Relaxed point defects in AuBi2 (I4/mmm)

Each is one defect in a periodic cell, named by the atoms that it adds and removes. Nearby atoms may have rearranged, and its site needn't be the most stable one. Unless it was free, the lattice is the bulk crystal's, which may come from another functional.

One Bi vacancy (Au16Bi31), relaxed in r2SCAN+rVV10:
47
Lattice="-7.3251 -7.3251 0 7.3251 -7.3251 0 0 0 11.5831" pbc="T T T"
Au 0 -10.892 0.021
Au -3.567 -7.325 0.021
Au 3.567 -7.325 0.021
Au 0 -3.758 0.021
Au 0 -7.325 0.217
Au 0 0 0.214
Bi -5.458 -5.458 1.564
Bi 5.458 -5.458 1.564
Bi -1.867 -1.867 1.564
Bi 1.867 -1.867 1.564
Bi -1.892 -9.217 1.827
Bi 1.892 -9.217 1.827
Bi -1.892 -5.433 1.827
Bi 1.892 -5.433 1.827
Bi 0 -7.325 3.826
Bi 0 -11.278 4.094
Bi -3.953 -7.325 4.094
Bi 3.953 -7.325 4.094
Bi 0 -3.372 4.094
Bi -3.663 -3.663 4.253
Bi 3.663 -3.663 4.253
Au -1.848 -9.173 5.712
Au 1.848 -9.173 5.712
Au -1.848 -5.477 5.712
Au 1.848 -5.477 5.712
Au -5.406 -5.406 5.853
Au 5.406 -5.406 5.853
Au -1.919 -1.919 5.853
Au 1.919 -1.919 5.853
Bi 0 0 6.99
Bi 0 -7.325 7.133
Bi 0 -10.891 7.392
Bi -3.566 -7.325 7.392
Bi 3.566 -7.325 7.392
Bi 0 -3.76 7.392
Bi -3.663 -3.663 7.926
Bi 3.663 -3.663 7.926
Bi -5.666 -5.666 9.791
Bi 5.666 -5.666 9.791
Bi -1.659 -1.659 9.791
Bi 1.659 -1.659 9.791
Bi -1.808 -9.133 9.993
Bi 1.808 -9.133 9.993
Bi -1.808 -5.517 9.993
Bi 1.808 -5.517 9.993
Au -3.663 -3.663 11.488
Au 3.663 -3.663 11.488
